Relaxed structures from a DFT study of Cu on Al's site at the antiphase boundary on (110) in RuAl (Pm-3m)

They can include metastable forms and reference structures, such as a clean host or a free molecule. Learned potentials proposed many of the starting structures, and made any amorphous part.

A guest at one site (Al65CuRu66), relaxed in r2SCAN:
132
Lattice="0 8.4377 0 -8.9495 0 0 -1.4916 0.5593 23.3739" pbc="T T T"
Ru -8.939 1.815 0.946
Ru -5.958 1.815 0.946
Ru -2.974 1.816 0.947
Al -7.449 3.926 0.948
Al -4.468 3.926 0.946
Al -1.481 3.926 0.946
Ru -8.939 6.036 0.947
Ru -5.958 6.036 0.946
Ru -2.974 6.034 0.947
Al -7.449 8.145 0.95
Al -4.464 8.145 0.952
Al -1.485 8.145 0.952
Al -7.447 1.826 3.061
Al -4.467 1.822 3.057
Al -1.479 1.822 3.057
Ru -8.94 3.931 3.057
Ru -5.953 3.932 3.058
Ru -2.973 3.932 3.054
Al -7.448 6.038 3.063
Al -4.466 6.043 3.057
Al -1.48 6.042 3.056
Ru -8.938 8.15 3.062
Ru -5.957 8.15 3.062
Ru -2.972 8.15 3.068
Ru -8.94 1.824 5.166
Ru -5.954 1.824 5.167
Ru -2.972 1.824 5.16
Al -7.448 3.936 5.168
Al -4.465 3.936 5.167
Al -1.481 3.936 5.166
Ru -8.942 6.049 5.167
Ru -5.952 6.05 5.168
Ru -2.972 6.052 5.161
Al -7.447 8.154 5.18
Al -4.478 8.155 5.193
Al -1.469 8.155 5.194
Al -4.462 1.818 7.249
Al -1.485 1.817 7.249
Al -7.449 1.833 7.256
Ru -8.946 3.935 7.286
Ru -5.951 3.935 7.286
Ru -2.973 3.936 7.282
Al -7.449 6.027 7.253
Al -4.466 6.049 7.255
Al -1.481 6.05 7.255
Ru -2.975 8.149 7.292
Ru -8.901 8.154 7.339
Ru -5.997 8.154 7.343
Al -7.447 3.973 9.319
Al -4.466 3.978 9.322
Al -1.481 3.977 9.324
Al -4.467 8.187 9.333
Al -1.477 8.188 9.332
Ru -8.946 1.865 9.446
Ru -5.949 1.862 9.446
Ru -2.973 1.845 9.465
Ru -8.922 6.073 9.467
Ru -5.978 6.076 9.468
Ru -2.973 6.06 9.469
Cu -7.45 8.201 9.522
Ru -7.451 2.344 11.547
Ru -4.481 2.343 11.56
Ru -1.476 2.344 11.561
Ru -7.452 6.538 11.585
Ru -4.473 6.571 11.568
Ru -1.484 6.57 11.568
Al -8.941 4.444 11.724
Al -5.966 4.445 11.725
Al -2.979 4.442 11.725
Al -8.927 8.652 11.703
Al -5.98 8.651 11.702
Al -2.978 8.667 11.724
Al -8.942 2.365 13.781
Al -5.963 2.366 13.782
Al -2.978 2.365 13.78
Ru -7.453 4.466 13.765
Ru -4.469 4.475 13.759
Ru -1.487 4.475 13.759
Al -8.944 6.582 13.789
Al -5.962 6.582 13.789
Al -2.978 6.59 13.784
Ru -7.453 8.692 13.755
Ru -4.475 8.697 13.752
Ru -1.482 8.697 13.753
Ru -7.455 2.359 15.882
Ru -4.471 2.362 15.88
Ru -1.488 2.362 15.88
Al -8.945 4.473 15.88
Al -5.963 4.473 15.88
Al -2.979 4.473 15.878
Ru -7.454 6.582 15.883
Ru -4.47 6.581 15.881
Ru -1.49 6.581 15.881
Al -8.947 8.691 15.876
Al -5.961 8.692 15.876
Al -2.98 8.693 15.871
Al -8.946 2.367 17.988
Al -5.961 2.366 17.987
Al -2.98 2.366 17.987
Ru -7.454 4.477 17.995
Ru -4.471 4.476 17.994
Ru -1.488 4.476 17.994
Al -8.946 6.585 17.987
Al -5.962 6.585 17.988
Al -2.98 6.586 17.988
Ru -7.455 8.695 17.993
Ru -4.471 8.695 17.993
Ru -1.489 8.695 17.991
Ru -7.453 2.373 20.1
Ru -4.47 2.373 20.101
Ru -1.487 2.373 20.101
Al -8.944 4.482 20.104
Al -5.961 4.482 20.104
Al -2.978 4.482 20.104
Ru -7.453 6.592 20.1
Ru -4.47 6.592 20.101
Ru -1.487 6.592 20.1
Al -8.945 8.701 20.104
Al -5.961 8.7 20.104
Al -2.978 8.7 20.103
Al -8.943 2.374 22.21
Al -5.96 2.374 22.211
Al -2.976 2.374 22.211
Ru -7.451 4.484 22.212
Ru -4.468 4.484 22.213
Ru -1.484 4.483 22.212
Al -8.943 6.593 22.21
Al -5.96 6.593 22.211
Al -2.976 6.593 22.211
Ru -7.451 8.703 22.213
Ru -4.468 8.703 22.214
Ru -1.486 8.703 22.213

A guest at one site (Al65CuRu66), relaxed in r2SCAN:
132
Lattice="0 8.4377 0 -8.9495 0 0 -1.4916 0.5593 23.3739" pbc="T T T"
Ru -8.938 1.813 0.949
Ru -5.959 1.813 0.949
Ru -2.973 1.812 0.948
Al -7.449 3.926 0.949
Al -4.466 3.921 0.945
Al -1.482 3.922 0.945
Ru -2.974 6.031 0.946
Al -7.449 8.14 0.948
Al -4.466 8.143 0.945
Al -1.483 8.143 0.945
Ru -8.942 6.032 0.951
Ru -5.954 6.031 0.951
Al -7.448 1.815 3.066
Al -4.469 1.815 3.06
Al -1.478 1.815 3.061
Ru -8.942 3.92 3.056
Ru -5.953 3.921 3.056
Ru -2.973 3.923 3.053
Al -7.448 6.034 3.061
Al -4.467 6.034 3.059
Al -1.479 6.034 3.057
Ru -8.942 8.146 3.055
Ru -5.953 8.146 3.055
Ru -2.973 8.143 3.052
Ru -8.924 1.813 5.197
Ru -5.972 1.813 5.197
Ru -2.974 1.814 5.155
Al -7.448 3.93 5.16
Al -4.465 3.918 5.165
Al -1.482 3.916 5.165
Ru -8.946 6.032 5.17
Ru -5.951 6.033 5.169
Ru -2.971 6.032 5.161
Al -7.448 8.13 5.157
Al -4.464 8.141 5.164
Al -1.483 8.143 5.163
Cu -7.449 1.805 7.302
Al -4.455 1.805 7.262
Al -1.494 1.804 7.261
Ru -8.936 3.902 7.276
Ru -5.962 3.903 7.277
Ru -2.975 3.925 7.282
Al -7.449 6.022 7.255
Al -4.467 6.023 7.258
Al -1.484 6.022 7.261
Ru -8.935 8.146 7.273
Ru -5.965 8.148 7.276
Ru -2.975 8.124 7.281
Al -7.448 3.938 9.317
Al -4.466 3.947 9.315
Al -1.481 3.948 9.317
Al -7.448 8.176 9.315
Al -4.467 8.163 9.315
Al -1.48 8.163 9.314
Ru -8.945 1.819 9.468
Ru -5.949 1.819 9.47
Ru -2.972 1.823 9.48
Ru -8.94 6.043 9.468
Ru -5.956 6.042 9.467
Ru -2.973 6.044 9.476
Ru -7.454 2.369 11.566
Ru -4.471 2.363 11.572
Ru -1.488 2.365 11.574
Ru -7.455 6.585 11.563
Ru -4.473 6.581 11.569
Ru -1.486 6.581 11.571
Al -8.944 4.459 11.729
Al -5.964 4.46 11.728
Al -2.979 4.46 11.73
Al -8.947 8.685 11.724
Al -5.962 8.683 11.723
Al -2.978 8.676 11.728
Al -8.943 2.386 13.788
Al -5.962 2.387 13.788
Al -2.979 2.386 13.792
Ru -7.452 4.495 13.766
Ru -4.47 4.495 13.765
Ru -1.486 4.494 13.766
Al -8.943 6.606 13.789
Al -5.962 6.606 13.788
Al -2.978 6.605 13.791
Ru -7.453 8.713 13.763
Ru -4.47 8.713 13.764
Ru -1.486 8.712 13.765
Ru -7.454 2.377 15.886
Ru -4.471 2.375 15.887
Ru -1.486 2.376 15.886
Al -8.945 4.488 15.883
Al -5.961 4.488 15.884
Al -2.979 4.488 15.884
Ru -7.454 6.596 15.886
Ru -4.471 6.596 15.885
Ru -1.486 6.595 15.887
Al -8.944 8.707 15.883
Al -5.962 8.707 15.882
Al -2.979 8.707 15.884
Al -8.945 2.377 17.992
Al -5.962 2.378 17.991
Al -2.979 2.377 17.991
Ru -7.454 4.488 17.997
Ru -4.471 4.487 17.998
Ru -1.488 4.488 17.997
Al -8.945 6.596 17.992
Al -5.961 6.596 17.991
Al -2.98 6.596 17.991
Ru -7.454 8.706 17.998
Ru -4.471 8.707 17.998
Ru -1.487 8.706 17.997
Ru -7.454 2.379 20.103
Ru -4.47 2.38 20.104
Ru -1.487 2.38 20.103
Al -8.944 4.488 20.105
Al -5.961 4.488 20.105
Al -2.978 4.488 20.105
Ru -7.453 6.599 20.104
Ru -4.47 6.598 20.104
Ru -1.487 6.598 20.103
Al -8.944 8.707 20.105
Al -5.961 8.707 20.106
Al -2.977 8.707 20.105
Al -8.942 2.375 22.213
Al -5.96 2.375 22.214
Al -2.976 2.375 22.214
Ru -7.452 4.485 22.212
Ru -4.468 4.485 22.212
Ru -1.484 4.484 22.212
Al -8.943 6.594 22.214
Al -5.96 6.594 22.213
Al -2.975 6.594 22.213
Ru -7.452 8.703 22.212
Ru -4.468 8.703 22.212
Ru -1.484 8.704 22.212

A guest at one site (Al65CuRu66), relaxed in r2SCAN:
132
Lattice="0 8.4377 0 -8.9495 0 0 -1.4916 0.5593 23.3739" pbc="T T T"
Ru -2.974 1.814 0.947
Al -4.47 3.923 0.947
Al -1.477 3.924 0.946
Ru -8.944 6.037 0.949
Ru -5.952 6.036 0.95
Ru -2.974 6.03 0.946
Al -7.449 8.142 0.949
Al -4.466 8.142 0.942
Al -1.484 8.142 0.941
Ru -8.945 1.809 0.95
Ru -5.952 1.809 0.95
Al -7.45 3.924 0.95
Al -7.448 1.826 3.05
Al -7.448 6.026 3.048
Ru -2.972 8.145 3.041
Al -4.465 1.815 3.06
Al -1.482 1.815 3.06
Ru -8.946 3.926 3.062
Ru -5.949 3.925 3.061
Ru -2.972 3.926 3.051
Al -4.465 6.037 3.059
Al -1.482 6.037 3.058
Ru -8.931 8.144 3.074
Ru -5.966 8.144 3.076
Ru -8.929 1.795 5.162
Ru -5.967 1.794 5.163
Ru -2.973 1.828 5.163
Al -7.448 3.926 5.161
Al -4.466 3.926 5.163
Al -1.482 3.926 5.165
Ru -2.973 6.028 5.162
Ru -8.929 6.06 5.159
Ru -5.966 6.061 5.161
Cu -7.449 8.146 5.16
Al -4.45 8.145 5.165
Al -1.496 8.144 5.165
Al -7.449 1.814 7.264
Al -4.464 1.812 7.256
Al -1.484 1.812 7.257
Ru -8.944 3.921 7.269
Ru -5.953 3.921 7.269
Ru -2.975 3.923 7.281
Al -7.449 6.029 7.261
Al -4.467 6.031 7.256
Al -1.481 6.03 7.255
Ru -8.938 8.144 7.262
Ru -5.959 8.145 7.263
Ru -2.974 8.139 7.292
Al -7.447 3.954 9.31
Al -4.468 3.953 9.316
Al -1.477 3.953 9.315
Al -7.447 8.169 9.309
Al -4.468 8.172 9.32
Al -1.478 8.172 9.321
Ru -8.939 1.83 9.473
Ru -5.955 1.829 9.473
Ru -2.972 1.832 9.476
Ru -5.954 6.05 9.473
Ru -2.972 6.049 9.476
Ru -8.942 6.05 9.473
Ru -7.454 2.359 11.569
Ru -4.47 2.359 11.573
Ru -1.488 2.358 11.574
Ru -7.454 6.578 11.572
Ru -4.471 6.578 11.572
Ru -1.488 6.579 11.573
Al -8.946 4.455 11.727
Al -5.963 4.455 11.727
Al -2.978 4.455 11.731
Al -8.944 8.674 11.732
Al -5.963 8.674 11.732
Al -2.979 8.675 11.732
Al -8.944 2.38 13.791
Al -5.961 2.381 13.791
Al -2.978 2.38 13.793
Ru -7.453 4.489 13.766
Ru -4.47 4.488 13.766
Ru -1.485 4.488 13.767
Al -8.944 6.599 13.792
Al -5.961 6.599 13.792
Al -2.978 6.599 13.793
Ru -7.453 8.707 13.768
Ru -4.47 8.707 13.769
Ru -1.486 8.707 13.768
Ru -7.454 2.372 15.888
Ru -4.471 2.372 15.888
Ru -1.487 2.372 15.888
Al -8.945 4.484 15.884
Al -5.961 4.483 15.884
Al -2.98 4.483 15.885
Ru -7.454 6.59 15.888
Ru -4.471 6.59 15.888
Ru -1.488 6.59 15.888
Al -8.946 8.702 15.885
Al -5.962 8.702 15.886
Al -2.978 8.702 15.886
Al -8.945 2.374 17.992
Al -5.963 2.374 17.992
Al -2.979 2.374 17.992
Ru -7.454 4.484 17.999
Ru -4.471 4.484 18
Ru -1.488 4.484 17.999
Al -8.946 6.593 17.992
Al -5.962 6.593 17.992
Al -2.979 6.593 17.992
Ru -7.455 8.703 17.998
Ru -4.471 8.703 18
Ru -1.488 8.703 17.999
Ru -7.454 2.378 20.105
Ru -4.47 2.378 20.104
Ru -1.486 2.377 20.104
Al -8.944 4.486 20.108
Al -5.962 4.486 20.108
Al -2.977 4.486 20.108
Ru -7.454 6.596 20.104
Ru -4.471 6.596 20.104
Ru -1.486 6.597 20.104
Al -8.944 8.705 20.106
Al -5.962 8.705 20.106
Al -2.977 8.705 20.106
Al -8.943 2.377 22.218
Al -5.96 2.374 22.213
Al -2.976 2.374 22.212
Ru -7.45 4.484 22.217
Ru -4.468 4.484 22.214
Ru -1.485 4.484 22.216
Al -8.942 6.591 22.218
Al -5.96 6.594 22.212
Al -2.976 6.594 22.212
Ru -7.453 8.703 22.212
Ru -4.468 8.703 22.211
Ru -1.483 8.703 22.212

A guest at one site (Al65CuRu66), relaxed in r2SCAN:
132
Lattice="0 8.4377 0 -8.9495 0 0 -1.4916 0.5593 23.3739" pbc="T T T"
Ru -8.931 1.79 0.944
Ru -5.967 1.79 0.946
Ru -2.973 1.822 0.946
Al -7.449 3.923 0.945
Al -4.466 3.922 0.943
Al -1.482 3.923 0.946
Ru -2.974 6.021 0.945
Ru -8.931 6.055 0.946
Ru -5.966 6.053 0.948
Cu -7.448 8.141 0.947
Al -4.452 8.142 0.945
Al -1.497 8.142 0.944
Ru -8.944 3.923 3.042
Ru -5.95 3.923 3.041
Ru -8.931 8.14 3.029
Ru -5.963 8.141 3.031
Al -7.448 1.822 3.063
Al -4.466 1.813 3.055
Al -1.481 1.813 3.055
Ru -2.974 3.923 3.051
Al -7.448 6.024 3.064
Al -4.464 6.035 3.056
Al -1.482 6.033 3.055
Ru -2.973 8.142 3.062
Ru -8.944 1.812 5.157
Ru -5.952 1.812 5.158
Ru -2.973 1.819 5.16
Al -7.448 3.924 5.158
Al -4.471 3.924 5.162
Al -1.477 3.924 5.161
Ru -8.944 6.041 5.157
Ru -5.951 6.042 5.158
Ru -2.972 6.033 5.161
Al -7.449 8.143 5.16
Al -4.462 8.143 5.169
Al -1.483 8.143 5.169
Al -7.449 1.809 7.251
Al -4.465 1.807 7.257
Al -1.483 1.806 7.256
Ru -8.941 3.918 7.276
Ru -5.957 3.917 7.277
Ru -2.974 3.918 7.28
Al -7.449 6.024 7.25
Al -4.465 6.027 7.257
Al -1.482 6.027 7.257
Ru -8.939 8.137 7.282
Ru -5.959 8.137 7.282
Ru -2.974 8.137 7.284
Al -7.448 3.951 9.315
Al -4.466 3.951 9.316
Al -1.48 3.951 9.316
Al -7.448 8.17 9.318
Al -4.465 8.17 9.318
Al -1.48 8.17 9.318
Ru -8.94 1.829 9.476
Ru -5.957 1.828 9.475
Ru -2.973 1.829 9.476
Ru -8.938 6.047 9.475
Ru -5.957 6.047 9.474
Ru -2.972 6.046 9.476
Ru -7.453 2.363 11.573
Ru -4.471 2.363 11.572
Ru -1.487 2.361 11.573
Ru -7.454 6.581 11.573
Ru -4.472 6.581 11.572
Ru -1.487 6.581 11.573
Al -8.945 4.458 11.731
Al -5.962 4.459 11.731
Al -2.979 4.458 11.731
Al -8.946 8.678 11.732
Al -5.962 8.678 11.732
Al -2.98 8.677 11.732
Al -8.944 2.384 13.792
Al -5.962 2.383 13.792
Al -2.978 2.383 13.792
Ru -7.453 4.492 13.769
Ru -4.47 4.492 13.769
Ru -1.487 4.491 13.769
Al -8.944 6.602 13.792
Al -5.962 6.603 13.792
Al -2.978 6.602 13.792
Ru -7.453 8.71 13.768
Ru -4.47 8.71 13.769
Ru -1.487 8.71 13.768
Ru -7.455 2.374 15.889
Ru -4.471 2.374 15.889
Ru -1.487 2.374 15.888
Al -8.945 4.486 15.887
Al -5.962 4.486 15.888
Al -2.978 4.486 15.888
Ru -7.455 6.593 15.889
Ru -4.471 6.593 15.889
Ru -1.487 6.593 15.888
Al -8.945 8.704 15.885
Al -5.963 8.705 15.885
Al -2.978 8.705 15.886
Al -8.945 2.377 17.997
Al -5.963 2.375 17.993
Al -2.978 2.375 17.993
Ru -7.453 4.485 18.004
Ru -4.471 4.485 18.002
Ru -1.488 4.485 18.003
Al -8.945 6.592 17.997
Al -5.963 6.595 17.993
Al -2.978 6.594 17.993
Ru -7.456 8.704 17.999
Ru -4.471 8.704 17.998
Ru -1.486 8.704 17.999
Ru -7.45 2.375 20.107
Ru -4.471 2.38 20.104
Ru -1.49 2.374 20.107
Al -8.945 4.487 20.113
Al -5.966 4.487 20.109
Al -2.972 4.487 20.108
Ru -7.45 6.601 20.108
Ru -4.471 6.596 20.104
Ru -1.49 6.601 20.108
Al -8.944 8.706 20.111
Al -5.962 8.706 20.103
Al -2.977 8.706 20.102
Al -8.942 2.382 22.206
Al -5.96 2.373 22.214
Al -2.976 2.373 22.213
Ru -7.444 4.484 22.223
Ru -4.466 4.484 22.211
Ru -1.491 4.484 22.224
Al -8.942 6.586 22.208
Al -5.96 6.595 22.214
Al -2.975 6.595 22.213
Ru -7.458 8.703 22.235
Ru -4.467 8.703 22.201
Ru -1.478 8.703 22.234

A guest at one site (Al65CuRu66), relaxed in r2SCAN:
132
Lattice="0 8.4377 0 -8.9495 0 0 -1.4916 0.5593 23.3739" pbc="T T T"
Ru -8.932 1.813 0.924
Ru -5.964 1.813 0.925
Al -4.467 3.922 0.943
Al -1.482 3.922 0.942
Ru -8.946 6.031 0.937
Ru -5.952 6.031 0.935
Ru -2.975 6.031 0.946
Al -7.45 8.134 0.95
Al -4.467 8.143 0.942
Al -1.482 8.143 0.941
Ru -2.974 1.812 0.957
Al -7.45 3.93 0.95
Ru -8.943 3.92 3.048
Ru -5.952 3.92 3.048
Ru -2.972 3.925 3.049
Ru -8.943 8.147 3.047
Ru -5.952 8.147 3.047
Ru -2.972 8.142 3.049
Al -7.448 1.815 3.053
Al -4.465 1.815 3.062
Al -1.482 1.815 3.062
Al -7.448 6.034 3.053
Al -4.469 6.034 3.055
Al -1.478 6.034 3.055
Ru -8.937 1.816 5.163
Ru -5.959 1.816 5.163
Ru -2.973 1.817 5.163
Al -7.448 3.927 5.159
Al -4.466 3.923 5.164
Al -1.482 3.923 5.164
Ru -8.942 6.035 5.157
Ru -5.955 6.036 5.157
Ru -2.974 6.036 5.159
Al -7.448 8.139 5.159
Al -4.465 8.143 5.163
Al -1.482 8.144 5.164
Al -7.45 1.808 7.258
Al -4.466 1.808 7.257
Al -1.482 1.808 7.258
Ru -8.941 3.92 7.282
Ru -5.959 3.919 7.282
Ru -2.975 3.919 7.282
Al -7.449 6.026 7.255
Al -4.466 6.026 7.256
Al -1.483 6.027 7.256
Ru -8.94 8.137 7.281
Ru -5.958 8.137 7.281
Ru -2.974 8.137 7.281
Al -7.448 3.952 9.319
Al -4.465 3.952 9.318
Al -1.481 3.951 9.319
Al -7.448 8.17 9.318
Al -4.465 8.17 9.318
Al -1.481 8.171 9.317
Ru -8.938 1.828 9.477
Ru -5.955 1.828 9.476
Ru -2.972 1.828 9.476
Ru -8.94 6.049 9.476
Ru -5.957 6.049 9.475
Ru -2.973 6.048 9.476
Ru -7.455 2.363 11.573
Ru -4.472 2.362 11.574
Ru -1.489 2.363 11.574
Ru -7.453 6.579 11.574
Ru -4.471 6.58 11.574
Ru -1.487 6.579 11.574
Al -8.946 4.458 11.732
Al -5.962 4.458 11.732
Al -2.979 4.458 11.732
Al -8.946 8.677 11.731
Al -5.963 8.677 11.731
Al -2.979 8.677 11.732
Al -8.944 2.382 13.791
Al -5.962 2.383 13.792
Al -2.978 2.383 13.792
Ru -7.453 4.491 13.769
Ru -4.469 4.491 13.769
Ru -1.485 4.491 13.769
Al -8.944 6.602 13.795
Al -5.961 6.602 13.794
Al -2.978 6.602 13.794
Ru -7.453 8.709 13.768
Ru -4.469 8.71 13.768
Ru -1.485 8.709 13.768
Ru -7.456 2.374 15.887
Ru -4.471 2.374 15.887
Ru -1.485 2.374 15.887
Al -8.945 4.489 15.891
Al -5.962 4.485 15.886
Al -2.979 4.485 15.886
Ru -7.451 6.593 15.893
Ru -4.47 6.593 15.891
Ru -1.489 6.593 15.893
Al -8.945 8.702 15.891
Al -5.962 8.705 15.886
Al -2.978 8.705 15.886
Al -8.945 2.375 17.997
Al -5.962 2.375 17.988
Al -2.979 2.375 17.987
Ru -7.45 4.482 18.003
Ru -4.472 4.486 18.001
Ru -1.491 4.481 18.003
Al -8.946 6.594 17.997
Al -5.966 6.594 17.995
Al -2.974 6.594 17.995
Ru -7.45 8.708 18.002
Ru -4.471 8.703 18
Ru -1.491 8.708 18.002
Ru -7.461 2.377 20.126
Ru -4.469 2.378 20.093
Ru -1.48 2.378 20.125
Al -8.943 4.494 20.1
Al -5.962 4.485 20.109
Al -2.977 4.485 20.108
Ru -7.448 6.597 20.113
Ru -4.469 6.597 20.104
Ru -1.492 6.598 20.115
Al -8.944 8.698 20.099
Al -5.961 8.706 20.108
Al -2.977 8.706 20.107
Cu -8.942 2.375 22.212
Al -5.945 2.375 22.212
Al -2.99 2.375 22.212
Ru -7.46 4.462 22.214
Ru -4.468 4.494 22.212
Ru -1.475 4.462 22.211
Al -8.942 6.594 22.212
Al -5.96 6.594 22.21
Al -2.976 6.594 22.213
Ru -7.46 8.725 22.213
Ru -4.467 8.694 22.212
Ru -1.475 8.725 22.21
